Relaxed point defects in Ag2CdSiSeS3 (Cm)

Each is one defect in a periodic cell, named by the atoms that it adds and removes. Nearby atoms may have rearranged, and its site needn't be the most stable one. Unless it was free, the lattice is the bulk crystal's, which may come from another functional.

One interstitial Ag atom (Ag13Cd6S18Se6Si6, charge +1), loosely relaxed in r2SCAN:
49
Lattice="7.9565 -3.9381 -5.8395 -8.0529 3.9381 -5.8557 8.0047 7.8762 0.0081" pbc="T T T"
S 2.034 2.241 -10.121
S 5.963 6.188 -10.129
Cd 1.824 -0.013 -8.869
Si 1.884 3.955 -8.843
Cd 5.887 3.956 -8.838
Si 5.845 7.873 -8.826
Cd 1.88 7.8 -8.728
S 4.121 0.099 -7.635
S 0.143 3.915 -7.619
S 8.156 3.902 -7.608
Se 11.676 3.869 -7.482
S 4.142 7.845 -7.547
Se 7.609 0.009 -7.449
Se -4.373 3.994 -7.382
Se 3.661 3.961 -7.412
Se -0.389 7.903 -7.376
Se 7.634 7.941 -7.401
Ag 5.631 -1.906 -6.776
Ag 10.987 6.008 -6.137
Ag 0.006 5.719 -5.89
Ag 8.031 5.767 -5.94
Ag -3.976 6.186 -5.91
Ag 3.953 9.698 -5.87
Ag -0.018 10.089 -5.893
Ag 12.047 1.774 -5.755
Ag 4.028 1.878 -5.804
Ag 8.023 2.117 -5.828
Ag -0.007 2.186 -5.782
Ag 4.014 6.042 -5.788
Ag 8.052 -2.158 -5.518
S -2.023 5.71 -4.369
S 1.981 1.719 -4.309
S 9.981 1.718 -4.287
S 5.998 2.244 -4.29
S -2.083 2.268 -4.34
S 6.018 5.638 -4.343
S 1.947 6.155 -4.336
S 1.947 9.587 -4.326
S 5.817 -2.199 -4.227
S 9.775 6.159 -4.087
Si -2.11 4.015 -3.098
Cd 6.022 7.84 -3.095
Si 1.891 7.866 -3.069
Cd 1.929 3.944 -3.013
Si 5.933 3.96 -3.011
Si 1.901 0.08 -2.946
Cd 5.914 0.055 -2.947
S 4.183 4.029 -1.79
S 0.174 0.153 -1.682

One interstitial Cd atom (Ag12Cd7S18Se6Si6, charge +2), relaxed in r2SCAN:
49
Lattice="7.9565 -3.9381 -5.8395 -8.0529 3.9381 -5.8557 8.0047 7.8762 0.0081" pbc="T T T"
S 2.009 2.268 -10.219
S 5.917 6.124 -10.139
Cd 1.853 0.097 -8.883
Si 1.798 3.94 -8.899
Si 5.904 7.88 -8.873
Si 10.04 4.016 -8.703
Cd 5.592 4.155 -8.576
S 0.011 3.64 -7.779
S 8.149 3.924 -7.683
S 4.114 0.034 -7.638
S 4.196 7.9 -7.593
Se -0.327 7.795 -7.506
Se 7.629 0.063 -7.356
Se -4.357 3.856 -7.435
Se 7.668 7.821 -7.432
Se 3.406 3.895 -7.251
Se 11.73 4.097 -7.231
Ag -1.19 5.373 -6.585
Ag -3.979 6.024 -5.985
Ag 7.939 5.667 -5.864
Ag 4.106 6.072 -5.891
Ag 8.092 -2.104 -5.837
Ag 11.974 1.873 -5.813
Ag 0.026 2.026 -5.814
Ag 7.99 2.248 -5.819
Ag 4.051 9.653 -5.771
Ag 0.032 9.839 -5.819
Ag 3.941 -1.556 -5.703
Ag 3.961 1.649 -5.749
Cd -0.045 7.173 -4.781
S 5.991 -2.315 -4.414
S 9.939 1.727 -4.295
S -1.99 2.26 -4.28
S 5.939 2.28 -4.319
S 9.883 6.165 -4.277
S 2.026 9.601 -4.252
S 1.936 1.688 -4.228
S 5.984 5.716 -4.247
S -2.137 5.755 -4.212
S 2.167 6.219 -4.168
Cd 5.786 -0.074 -3.202
Si 1.866 -0.033 -2.954
Si -2.07 3.925 -2.961
Cd 10.074 3.943 -3.037
Si 5.83 3.978 -3.035
Cd 1.885 3.886 -2.927
Cd 5.961 7.932 -2.895
S 4.165 4.006 -1.726
S 0.186 -0.056 -1.641

One interstitial Cd atom (Ag12Cd7S18Se6Si6, charge +1, atomic moments summing to 0.6 μB), relaxed in r2SCAN:
49
Lattice="7.9565 -3.9381 -5.8395 -8.0529 3.9381 -5.8557 8.0047 7.8762 0.0081" pbc="T T T"
S 1.999 2.227 -10.205
S 5.916 6.258 -10.14
Si 1.852 3.919 -8.908
Si 5.861 7.962 -8.86
Cd 1.826 0.072 -8.838
Cd 5.752 4.092 -8.751
Si 10.032 3.999 -8.651
S 0.094 3.697 -7.725
S 4.078 -0.049 -7.602
Se -0.349 7.858 -7.613
S 4.131 7.95 -7.61
S 8.2 3.958 -7.536
Se 7.574 0.033 -7.356
Se -4.354 3.879 -7.417
Se 3.554 3.908 -7.365
Se 7.621 7.861 -7.41
Se 11.755 4.023 -7.207
Ag -1.102 5.471 -6.556
Ag 8.081 -2.1 -5.85
Ag -3.954 6.056 -5.946
Ag 3.942 6.104 -5.932
Ag 3.884 1.696 -5.83
Ag 12.053 1.766 -5.823
Ag 0.024 2.047 -5.797
Ag 8 2.196 -5.779
Ag 7.937 5.744 -5.8
Ag 4.043 9.665 -5.758
Ag 0.063 9.936 -5.795
Ag 3.976 -1.641 -5.682
Cd -0.108 7.323 -4.766
S 5.888 2.251 -4.386
S 6.021 -2.195 -4.349
S 9.987 1.682 -4.331
S 5.881 5.688 -4.339
S 9.903 6.194 -4.284
S 1.944 1.717 -4.215
S -1.99 2.11 -4.248
S -2.145 5.554 -4.23
S 2.052 9.597 -4.193
S 2.109 6.22 -4.134
Cd 5.841 0.011 -3.115
Cd 10.024 3.924 -3.096
Si 5.826 3.956 -3.112
Si 1.89 -0.014 -2.958
Si -2.133 3.804 -2.971
Cd 1.841 3.92 -2.909
Cd 5.96 7.805 -2.886
S 4.166 3.957 -1.778
S 0.199 -0.047 -1.657

One interstitial Si atom (Ag12Cd6S18Se6Si7, charge +4), loosely relaxed in r2SCAN:
49
Lattice="7.9565 -3.9381 -5.8395 -8.0529 3.9381 -5.8557 8.0047 7.8762 0.0081" pbc="T T T"
S 6.049 6.378 -10.343
S 1.967 2.197 -10.053
Si 5.897 8.029 -8.968
Cd 1.794 -0.058 -8.818
Si 1.701 3.898 -8.788
Cd 5.187 4.973 -8.573
Si 6.635 1.996 -7.867
S 7.839 3.788 -7.723
S 4.149 7.858 -7.725
S 4.11 -0.249 -7.632
Se 7.626 -0.081 -7.509
S -0.006 3.883 -7.534
Se 11.408 3.832 -7.373
Se -4.475 3.957 -7.361
Se 7.586 7.81 -7.426
Se -0.443 7.942 -7.37
Se 3.392 3.866 -7.19
Ag 4.67 1.766 -6.216
Ag 0.204 10.227 -6.111
Ag -0.144 5.78 -5.882
Ag 4.011 6.179 -5.87
Ag 3.84 9.601 -5.934
Ag 3.978 -1.952 -5.785
Ag 12.065 1.699 -5.788
Ag 0.168 1.993 -5.832
Ag 7.919 5.732 -5.803
Ag -4.058 6.155 -5.813
Ag 8.155 -2.421 -5.687
Ag 8.234 2.724 -5.416
S 2.264 1.642 -4.526
S -2.063 2.016 -4.508
S 6.021 -2.066 -4.355
S 1.881 6.08 -4.418
S 5.901 5.635 -4.313
S 9.926 6.149 -4.323
S 1.877 9.526 -4.323
S 10.087 1.682 -4.17
S 6.063 2.204 -4.232
S -2.036 5.56 -4.059
Cd 2.053 3.818 -3.22
Si 1.867 7.763 -3.152
Si 1.932 0.039 -3.113
Si -2.199 3.563 -3.137
Si 5.859 3.972 -2.986
Cd 5.726 7.787 -2.951
Cd 5.799 0.001 -2.877
Cd 9.847 3.993 -2.93
S 0.115 0.245 -1.953
S 4.134 3.93 -1.755

One interstitial Si atom (Ag12Cd6S18Se6Si7, charge +2), loosely relaxed in r2SCAN:
49
Lattice="7.9565 -3.9381 -5.8395 -8.0529 3.9381 -5.8557 8.0047 7.8762 0.0081" pbc="T T T"
S 5.971 6.148 -10.184
S 1.829 2.303 -10.074
Si 5.836 7.88 -8.933
Cd 5.881 3.952 -8.826
Cd 1.758 -0.431 -8.687
Si 1.84 3.942 -8.615
S 4.13 7.732 -7.658
Se 7.501 -0.015 -7.634
S 3.979 0.102 -7.648
S 8.14 3.888 -7.594
S 0.058 3.936 -7.523
Se -0.251 7.753 -7.476
Se 7.575 8.043 -7.457
Se 11.613 3.889 -7.418
Se -4.426 3.96 -7.427
Se 3.664 3.954 -7.326
Ag 3.946 -1.784 -5.97
Ag 8.038 5.849 -6.044
Ag -4.024 6.156 -5.968
Ag 3.87 9.598 -5.996
Ag -0.051 9.952 -6.001
Ag 7.804 -1.985 -5.903
Ag 12.112 1.725 -5.885
Ag 7.946 1.963 -5.948
Si 9.887 0.005 -5.772
Ag 4.017 1.802 -5.767
Ag -0.11 2.21 -5.675
Ag -0.073 5.695 -5.718
Ag 4.078 6.089 -5.71
S -2.247 2.209 -4.37
S -2.174 5.694 -4.355
S 6.132 5.668 -4.354
S 9.938 6.319 -4.395
S 1.9 9.447 -4.393
S 5.855 -2.203 -4.343
S 1.946 1.785 -4.331
S 6.039 2.184 -4.348
S 1.968 6.097 -4.336
S 9.983 1.646 -4.215
Si -2.322 3.939 -3.135
Si 6.089 3.938 -3.118
Cd 5.864 -0.005 -2.983
Si 1.865 0.093 -3.043
Cd 1.974 3.943 -2.994
Si 1.89 7.787 -3.044
Cd 5.904 7.873 -2.996
Cd 9.994 4.37 -2.859
S 4.338 3.965 -1.897
S 0.158 0.062 -1.758

One interstitial Si atom (Ag12Cd6S18Se6Si7, charge +3, atomic moments summing to 0.7 μB), loosely relaxed in r2SCAN:
49
Lattice="7.9565 -3.9381 -5.8395 -8.0529 3.9381 -5.8557 8.0047 7.8762 0.0081" pbc="T T T"
S 6.03 6.337 -10.291
S 1.952 2.221 -10.071
Si 5.894 8.021 -8.958
Cd 1.804 -0.041 -8.841
Si 1.694 3.923 -8.803
Cd 5.236 4.957 -8.447
Si 6.586 2.05 -7.842
S 7.946 3.799 -7.756
S 4.118 -0.273 -7.675
S 4.147 7.848 -7.719
Se 7.634 -0.063 -7.557
S -0.028 3.891 -7.566
Se 11.496 3.833 -7.412
Se -4.483 3.952 -7.354
Se 7.596 7.838 -7.425
Se -0.427 7.92 -7.348
Se 3.33 3.883 -7.171
Ag 4.59 1.733 -6.226
Ag 0.135 10.199 -6.051
Ag -0.142 5.745 -5.864
Ag 7.91 5.675 -5.881
Ag 3.851 9.593 -5.931
Ag 12.06 1.713 -5.793
Ag 0.201 2.052 -5.841
Ag 11.92 5.918 -5.775
Ag -4.013 6.141 -5.786
Ag 4.057 6.187 -5.834
Ag 8.116 -2.297 -5.717
Ag 8.162 2.669 -5.453
S 2.242 1.643 -4.487
S -2.04 2.016 -4.525
S 5.981 -2.086 -4.362
S 1.916 6.099 -4.425
S 5.947 5.602 -4.301
S 9.887 6.154 -4.309
S 1.898 9.542 -4.329
S 10.063 1.7 -4.198
S 6.024 2.192 -4.218
S -2.023 5.553 -4.103
Si -2.182 3.578 -3.168
Cd 2.053 3.839 -3.21
Si 1.91 0.041 -3.089
Si 1.912 7.782 -3.149
Si 5.88 3.935 -2.964
Cd 5.799 7.785 -2.986
Cd 5.771 -0.007 -2.896
Cd 9.841 3.989 -2.931
S 0.122 0.217 -1.9
S 4.143 3.92 -1.744

One interstitial Si atom (Ag12Cd6S18Se6Si7, charge +1, atomic moments summing to 0.6 μB), loosely relaxed in r2SCAN:
49
Lattice="7.9565 -3.9381 -5.8395 -8.0529 3.9381 -5.8557 8.0047 7.8762 0.0081" pbc="T T T"
S 5.989 6.137 -10.131
S 1.677 2.335 -9.937
S 1.969 5.595 -9.901
Si 5.83 7.887 -8.909
Cd 1.728 -0.305 -8.805
Cd 5.804 3.928 -8.771
Si 1.765 3.955 -8.497
Se 7.392 -0.029 -7.652
S 3.934 0.069 -7.684
S 8.13 3.87 -7.601
S 4.133 7.722 -7.63
Se -0.261 7.798 -7.55
Se -0.429 0.188 -7.459
Se 11.62 3.814 -7.418
Se -4.422 4.024 -7.43
S -0.011 3.99 -7.381
Se 3.622 3.897 -7.227
Ag 8.191 5.876 -6.109
Ag 3.785 9.645 -6.06
Ag 3.974 -1.842 -6.029
Ag 8.161 1.922 -5.977
Ag -4.006 6.242 -6.004
Ag -0.09 9.949 -6.01
Ag 7.774 -1.983 -5.902
Ag 12.211 1.6 -5.874
Si 10.02 0.009 -5.655
Ag 4.071 1.699 -5.74
Ag -0.122 5.857 -5.674
Ag 4.082 6.069 -5.688
Ag -0.125 2.185 -5.604
S 6.16 2.162 -4.454
S 6.229 5.693 -4.476
S -2.329 2.177 -4.421
S -2.249 5.701 -4.363
S 10.001 6.308 -4.376
S 1.876 9.457 -4.387
S 5.825 -2.194 -4.313
S 1.965 1.795 -4.314
S 1.958 6.09 -4.319
Si 6.115 3.944 -3.26
Si -2.356 3.912 -3.178
Cd 5.886 0.044 -2.985
Si 1.867 0.094 -3.041
Si 1.886 7.789 -3.043
Cd 5.889 7.839 -3.045
Cd 1.9 3.944 -2.895
Cd 10.02 4.265 -2.935
S 4.386 3.987 -2.085
S 0.144 0.069 -1.774

S in place of one Ag atom (Ag11Cd6S19Se6Si6, charge +1), loosely relaxed in r2SCAN:
48
Lattice="7.9565 -3.9381 -5.8395 -8.0529 3.9381 -5.8557 8.0047 7.8762 0.0081" pbc="T T T"
S 5.938 6.191 -10.226
S -1.888 1.808 -9.9
S 1.745 2.106 -9.809
Cd 5.915 3.948 -8.907
Si 1.772 4.09 -8.772
Si 5.912 7.733 -8.781
Cd 1.875 -0.381 -8.596
S 4.098 7.877 -7.717
Se 7.579 -0.135 -7.587
S 4.161 -0.024 -7.607
S 8.131 3.91 -7.617
Se -4.451 3.917 -7.458
S 0.088 4.035 -7.493
Se 3.63 3.977 -7.494
Se 11.65 3.956 -7.462
Se -0.393 7.934 -7.488
Se 7.615 7.801 -7.292
Ag 7.904 1.944 -6.026
Ag -0.012 10.142 -5.994
Ag 4.042 1.836 -5.933
Ag 11.948 1.803 -5.874
Ag 3.961 6.137 -5.864
Ag 3.885 9.623 -5.912
Ag 4.31 -1.82 -5.811
Ag -0.024 2.15 -5.817
Ag -0.151 5.919 -5.761
Ag -4.346 6.012 -5.828
Ag 8.094 5.618 -5.745
S 8.012 -2.11 -5.033
S -2.143 2.266 -4.452
S 2.015 1.69 -4.434
S 9.872 1.679 -4.376
S 5.97 2.296 -4.372
S -2.263 5.697 -4.403
S 5.945 5.675 -4.372
S 10.157 6.15 -4.42
S 1.884 9.514 -4.371
S 1.929 6.129 -4.35
Si 1.882 -0.009 -3.144
Cd 1.892 3.884 -3.069
Si -2.139 3.957 -3.14
Si 5.866 3.991 -3.057
Cd 9.842 3.955 -3.113
Cd 5.919 7.931 -3.094
Si 1.893 7.823 -3.049
Cd 5.877 0.352 -2.79
S 0.177 0.069 -1.932
S 4.145 3.912 -1.785

S in place of one Si atom (Ag12Cd6S19Se6Si5, charge +1, atomic moments summing to 0.7 μB), loosely relaxed in r2SCAN:
48
Lattice="7.9565 -3.9381 -5.8395 -8.0529 3.9381 -5.8557 8.0047 7.8762 0.0081" pbc="T T T"
S 5.928 6.172 -10.153
S 1.955 2.201 -10.104
Cd 1.728 -0.029 -8.868
Cd 5.84 3.95 -8.854
Si 5.826 7.871 -8.854
Si 1.851 3.926 -8.832
S 4.123 -0.017 -7.685
S 0.119 3.933 -7.593
S 8.091 3.896 -7.631
S 4.096 7.816 -7.607
Se -4.413 3.962 -7.491
Se 3.643 3.882 -7.407
Se 11.598 3.989 -7.443
Se -0.379 7.921 -7.419
Se 7.57 7.855 -7.359
Se 7.875 0.01 -7.101
Ag 3.834 9.665 -5.971
Ag 7.977 5.651 -5.853
Ag -0.035 5.811 -5.882
Ag -4.071 6.097 -5.924
Ag -0.025 10.111 -5.887
Ag 8.063 -2.213 -5.765
Ag 3.988 -1.774 -5.844
Ag 3.965 1.742 -5.834
Ag 12.009 1.892 -5.838
Ag -0.093 2.108 -5.83
Ag 3.949 6.016 -5.829
Ag 8.081 2.212 -5.738
S -2.212 2.272 -4.436
S -2.12 5.604 -4.424
S 5.959 -2.238 -4.297
S 1.924 1.753 -4.342
S 5.956 2.235 -4.304
S 5.952 5.644 -4.323
S 1.921 6.14 -4.308
S 9.951 6.185 -4.347
S 1.914 9.584 -4.325
S 10.025 1.706 -4.247
Si 1.865 0.026 -3.073
S -2.173 3.917 -3.111
Cd 5.924 0.003 -3.007
Si 5.9 3.944 -3.017
Cd 9.898 3.969 -2.996
Cd 5.865 7.848 -3.014
Si 1.858 7.865 -3.045
Cd 1.926 3.942 -2.918
S 0.127 0.05 -1.832
S 4.2 3.995 -1.737

Se in place of one Ag atom (Ag11Cd6S18Se7Si6, charge +1), relaxed in r2SCAN:
48
Lattice="7.9565 -3.9381 -5.8395 -8.0529 3.9381 -5.8557 8.0047 7.8762 0.0081" pbc="T T T"
S 5.9 6.175 -10.194
S 1.925 2.145 -9.816
Cd 5.899 3.947 -8.874
Si 1.802 4.096 -8.78
Si 5.872 7.753 -8.782
Cd 1.85 -0.324 -8.611
S 4.076 7.876 -7.68
Se 7.568 -0.133 -7.559
S 4.151 -0.009 -7.607
S 8.128 3.921 -7.607
Se -4.438 3.928 -7.462
Se 11.639 3.936 -7.46
S 0.087 3.999 -7.541
Se 3.63 4.001 -7.453
Se -0.405 7.925 -7.471
Se 7.59 7.836 -7.305
Ag 7.923 1.959 -6.022
Ag 4.211 -1.834 -5.853
Ag 4.039 1.832 -5.916
Ag 11.94 1.792 -5.859
Ag -4.242 6.056 -5.87
Ag 3.889 9.641 -5.899
Ag -0.038 10.098 -5.933
Ag -0.019 2.168 -5.809
Ag 8.079 5.656 -5.772
Ag -0.124 5.856 -5.804
Ag 3.964 6.137 -5.825
Se 8.105 -2.358 -5.145
S 2.009 1.707 -4.413
S 9.876 1.707 -4.362
S -2.137 2.285 -4.443
S 5.976 2.305 -4.375
S -2.209 5.709 -4.39
S 5.96 5.685 -4.361
S 10.122 6.158 -4.402
S 1.893 9.533 -4.352
S 1.916 6.142 -4.345
S 6.095 -2.175 -4.126
Si 1.89 0.004 -3.135
Cd 1.87 3.909 -3.054
Si -2.139 3.974 -3.124
Si 5.868 3.995 -3.055
Cd 9.837 3.966 -3.08
Cd 5.885 7.953 -3.105
Si 1.882 7.834 -3.046
Cd 5.885 0.301 -2.857
S 0.159 0.013 -1.938
S 4.135 3.937 -1.799

Ag in place of one S atom (Ag13Cd6S17Se6Si6, charge +1), loosely relaxed in r2SCAN:
48
Lattice="7.9565 -3.9381 -5.8395 -8.0529 3.9381 -5.8557 8.0047 7.8762 0.0081" pbc="T T T"
S 1.885 2.326 -10.304
S 5.922 6.162 -10.137
Cd 5.942 3.867 -8.953
Si 1.847 3.988 -8.954
Cd 1.704 0.238 -8.93
Si 5.819 7.859 -8.84
Ag 3.842 -1.344 -8.289
S 0.149 3.992 -7.684
Se 3.678 3.832 -7.575
S 8.146 3.881 -7.625
S 4.104 7.849 -7.576
Se 11.708 3.932 -7.519
Se 7.439 0.053 -7.404
Se -4.391 3.865 -7.405
Se 7.606 7.829 -7.404
Se -0.416 7.903 -7.375
Ag 0.181 2.148 -6.042
Ag 7.899 -2.069 -5.895
Ag 0.035 5.734 -5.861
Ag 7.875 5.655 -5.88
Ag 3.953 5.916 -5.94
Ag -3.986 6.045 -5.932
Ag 12.053 1.761 -5.812
Ag 8.002 2.12 -5.807
Ag 0.001 10.038 -5.803
Ag 4.073 9.622 -5.742
Ag 3.852 2.323 -5.527
Ag 11.836 5.638 -5.545
S -1.825 2.212 -4.476
S -2.043 5.61 -4.416
S 5.953 -2.234 -4.271
S 9.997 1.796 -4.322
S 5.973 2.236 -4.268
S 5.9 5.627 -4.324
S 1.982 6.118 -4.314
S 9.806 6.185 -4.28
S 1.973 9.594 -4.283
S 1.872 1.729 -4.215
Si -2.227 3.896 -3.125
Si 1.878 7.832 -3.062
Cd 6.068 7.888 -3.143
Si 1.884 -0.005 -2.969
Cd 5.88 0.005 -2.971
Si 5.879 3.956 -2.984
Cd 1.773 3.957 -2.882
Cd 9.879 3.976 -2.927
S 4.124 3.972 -1.767
S 0.165 -0.001 -1.708

Ag in place of one S atom (Ag13Cd6S17Se6Si6, charge +3), relaxed in r2SCAN:
48
Lattice="7.9565 -3.9381 -5.8395 -8.0529 3.9381 -5.8557 8.0047 7.8762 0.0081" pbc="T T T"
S 5.979 6.229 -10.173
Ag 3.259 2.227 -9.038
Si 5.846 7.911 -8.872
Cd 6.043 4.159 -8.74
Si 1.858 4.384 -8.58
Cd 1.692 -0.724 -8.43
S 4.067 7.832 -7.693
S 4.02 0.022 -7.627
S 0.088 3.958 -7.609
S 8.214 3.904 -7.501
Se 11.681 3.877 -7.517
Se -0.369 7.841 -7.523
Se 7.566 0.002 -7.433
Se -0.444 0.217 -7.363
Se -4.49 3.848 -7.371
Se 3.683 4.184 -7.262
Ag 7.372 -2.313 -6.222
Ag -3.602 5.938 -6.153
Ag 4.118 -1.937 -5.91
Ag 3.972 1.84 -5.854
Ag 8.077 5.918 -5.949
Ag 3.932 9.523 -5.88
Ag 0.001 9.952 -5.918
Ag 12.094 1.846 -5.842
Ag 7.929 2.074 -5.795
Ag -0.276 5.825 -5.84
Ag -0.001 2.348 -5.694
Ag 3.961 6.398 -5.637
S 9.991 1.682 -4.381
S -2.129 2.277 -4.372
S 6.002 5.585 -4.445
S 10.045 6.206 -4.421
S 1.91 9.399 -4.372
S 1.972 1.715 -4.321
S 5.917 2.193 -4.317
S 1.817 6.023 -4.343
S 6.008 -2.146 -4.244
S -2.202 5.766 -4.165
Cd 5.915 7.831 -3.162
Si 1.886 -0.011 -3.081
Si 5.875 3.938 -3.08
Cd 9.877 4.048 -3.117
Cd 5.768 0.055 -2.959
Si -2.158 3.905 -3.028
Cd 1.904 3.857 -2.956
Si 1.891 7.716 -3.047
S 8.132 7.725 -1.888
S 4.179 3.981 -1.771

Ag in place of one S atom (Ag13Cd6S17Se6Si6, charge -1), relaxed in r2SCAN:
48
Lattice="7.9565 -3.9381 -5.8395 -8.0529 3.9381 -5.8557 8.0047 7.8762 0.0081" pbc="T T T"
S 1.879 2.206 -10.209
S 5.861 6.168 -10.122
Cd 5.999 3.849 -8.935
Si 1.911 3.918 -8.943
Si 5.673 7.942 -8.916
Cd 1.826 7.752 -8.763
Cd 1.852 0.08 -8.66
S 0.185 3.925 -7.685
Ag 4.229 -0.945 -7.646
S 8.244 3.891 -7.63
S 4.02 7.859 -7.553
Se 7.878 0.046 -7.483
Se 3.723 3.815 -7.495
Se 11.76 4.209 -7.47
Se 7.417 8.037 -7.493
Se -4.316 3.856 -7.302
Se -0.354 7.861 -7.304
Ag 3.239 1.41 -6.579
Ag 7.456 5.759 -6.158
Ag 2.105 -1.036 -6.12
Ag 12.054 2.038 -5.963
Ag 0.513 2.198 -5.864
Ag 4.14 5.943 -5.928
Ag 7.907 2.076 -5.777
Ag 0.157 5.652 -5.847
Ag -3.947 5.981 -5.754
Ag -0.055 10.091 -5.82
Ag 4.189 9.623 -5.668
Ag 7.702 -1.831 -5.599
S -1.629 2.172 -4.53
S 5.55 -2.214 -4.396
S 10.026 1.701 -4.352
S -1.888 5.564 -4.362
S 5.887 2.249 -4.292
S 2.115 6.22 -4.311
S 1.994 9.678 -4.345
S 5.949 5.649 -4.177
S 2.263 1.691 -4.118
S 9.52 6.155 -3.924
Si -1.908 3.793 -3.067
Si 2.011 7.963 -3.074
Cd 5.881 -0.023 -3.044
Cd 6.122 7.966 -3.023
Si 5.968 3.883 -2.943
Cd 2.154 4.006 -2.948
Si 1.898 0.03 -2.796
S 4.302 3.947 -1.607
S 0.2 0.24 -1.515

Ag in place of one S atom (Ag13Cd6S17Se6Si6, charge -3), relaxed in r2SCAN:
48
Lattice="7.9565 -3.9381 -5.8395 -8.0529 3.9381 -5.8557 8.0047 7.8762 0.0081" pbc="T T T"
Ag 2.024 2.558 -10.592
S 5.886 6.201 -10.063
Cd 1.561 0.163 -9.363
Si 5.522 0.129 -8.857
Si 1.912 4.087 -8.803
Si 5.874 7.953 -8.81
Cd 5.782 4.019 -8.691
S 3.701 0.102 -7.763
Se -4.335 3.643 -7.697
S 4.12 7.879 -7.601
S 8.093 3.827 -7.546
S 0.132 4.163 -7.504
Se -0.229 7.869 -7.496
Se 11.645 3.957 -7.42
Se 7.612 8.027 -7.352
Se 7.116 -0.087 -7.299
Se 3.624 4.181 -7.211
Ag -3.798 5.79 -6.351
Ag 4.224 -1.66 -5.999
Ag 7.998 5.782 -6.027
Ag 3.904 1.863 -5.899
Ag 8.149 1.897 -5.88
Ag 8.317 -3.011 -5.787
Ag 11.962 1.798 -5.836
Ag 0.077 2.332 -5.76
Ag -0.114 9.939 -5.839
Ag 3.857 9.52 -5.729
Ag -0.062 5.848 -5.585
Ag 3.798 6.26 -5.545
S 10.041 6.253 -4.616
S 6.082 -2.234 -4.365
S 5.999 2.295 -4.383
S -2.161 2.415 -4.398
S 6.044 5.701 -4.411
S -2.323 5.808 -4.304
S 1.852 9.377 -4.26
S 1.987 1.881 -4.164
S 10.009 1.974 -4.212
S 1.878 5.853 -3.991
Si 1.905 -0.008 -3.25
Cd 5.789 7.999 -3.184
Cd 6.081 0.051 -3.103
Si 6.025 4.013 -3.079
Cd 9.999 4.212 -3.095
Si 1.857 7.687 -2.996
S 8.119 7.65 -2.109
S 4.367 4.039 -1.816
Cd 1.765 2.978 -1.588

Ag in place of one S atom (Ag13Cd6S17Se6Si6, charge +2, atomic moments summing to 0.6 μB), loosely relaxed in r2SCAN:
48
Lattice="7.9565 -3.9381 -5.8395 -8.0529 3.9381 -5.8557 8.0047 7.8762 0.0081" pbc="T T T"
S 5.973 6.222 -10.169
Ag 3.145 2.041 -9.163
Si 5.843 7.91 -8.877
Si 1.863 4.092 -8.761
Cd 5.95 4.146 -8.689
Cd 1.7 -0.551 -8.543
S 4.072 7.864 -7.695
S 4.064 -0.011 -7.604
S 0.1 4.01 -7.593
S 8.181 3.928 -7.51
Se 11.673 3.864 -7.492
Se -0.375 7.878 -7.5
Se 7.605 0.018 -7.432
Se -4.456 3.846 -7.39
Se 7.552 8.062 -7.35
Se 3.662 4.214 -7.286
Ag 7.422 -2.287 -6.196
Ag -3.672 5.941 -6.111
Ag 3.965 1.945 -5.952
Ag 4.099 -1.964 -5.878
Ag 8.046 5.9 -5.917
Ag 3.978 9.544 -5.854
Ag 0.009 9.992 -5.886
Ag 12.039 1.803 -5.796
Ag 7.922 2.098 -5.78
Ag -0.256 5.84 -5.834
Ag 0.049 2.35 -5.741
Ag 3.928 6.39 -5.661
S 9.959 1.687 -4.364
S -2.072 2.272 -4.357
S 5.973 5.603 -4.415
S 10.027 6.18 -4.395
S 1.936 9.434 -4.358
S 2.001 1.702 -4.331
S 5.887 2.204 -4.313
S 1.816 6.062 -4.315
S 6.018 -2.142 -4.244
S -2.192 5.76 -4.16
Si 1.905 -0.018 -3.083
Si 5.88 3.942 -3.066
Cd 9.867 3.971 -3.114
Cd 5.913 7.837 -3.127
Si -2.128 3.912 -3.02
Cd 1.931 3.861 -2.98
Si 1.88 7.754 -3.019
Cd 5.85 0.066 -2.928
S 8.155 7.746 -1.877
S 4.181 3.981 -1.759

Ag in place of one S atom (Ag13Cd6S17Se6Si6, charge -2, atomic moments summing to 0.6 μB), relaxed in r2SCAN:
48
Lattice="7.9565 -3.9381 -5.8395 -8.0529 3.9381 -5.8557 8.0047 7.8762 0.0081" pbc="T T T"
Ag 2.042 2.644 -10.652
S 5.903 6.197 -10.127
Cd 1.641 0.254 -9.346
Si 5.585 0.105 -8.86
Si 5.878 7.933 -8.856
Si 1.905 4.03 -8.725
Cd 5.781 4.023 -8.723
S 3.763 0.138 -7.763
Se -4.316 3.611 -7.681
S 8.078 3.884 -7.554
S 4.134 7.869 -7.637
S 0.125 4.131 -7.461
Se -0.266 7.861 -7.488
Se -0.348 0.16 -7.449
Se 11.61 3.971 -7.404
Se 7.189 -0.09 -7.29
Se 3.647 4.182 -7.198
Ag -3.762 5.761 -6.339
Ag 4.17 -1.654 -6.009
Ag 7.943 5.835 -6.007
Ag 3.92 1.884 -5.875
Ag 8.122 1.957 -5.891
Ag -0.063 9.98 -5.878
Ag 11.929 1.792 -5.827
Ag 8.178 -2.866 -5.747
Ag 0.058 2.287 -5.747
Ag 3.894 9.493 -5.736
Ag -0.06 5.879 -5.597
Ag 3.818 6.301 -5.575
S 10.015 6.187 -4.591
S 6.06 -2.226 -4.391
S 5.986 2.278 -4.366
S -2.133 2.359 -4.36
S 6.016 5.692 -4.373
S -2.286 5.783 -4.305
S 1.872 9.502 -4.264
S 1.979 1.804 -4.169
S 9.978 1.87 -4.206
S 1.886 5.974 -4.04
Si 1.917 -0.082 -3.225
Cd 6.095 0.043 -3.085
Si 5.982 3.99 -3.06
Cd 9.973 4.123 -3.093
Cd 5.78 7.957 -3.12
Si 1.838 7.783 -3.007
S 8.14 7.661 -2.046
S 4.305 4.011 -1.797
Cd 1.768 2.834 -1.702
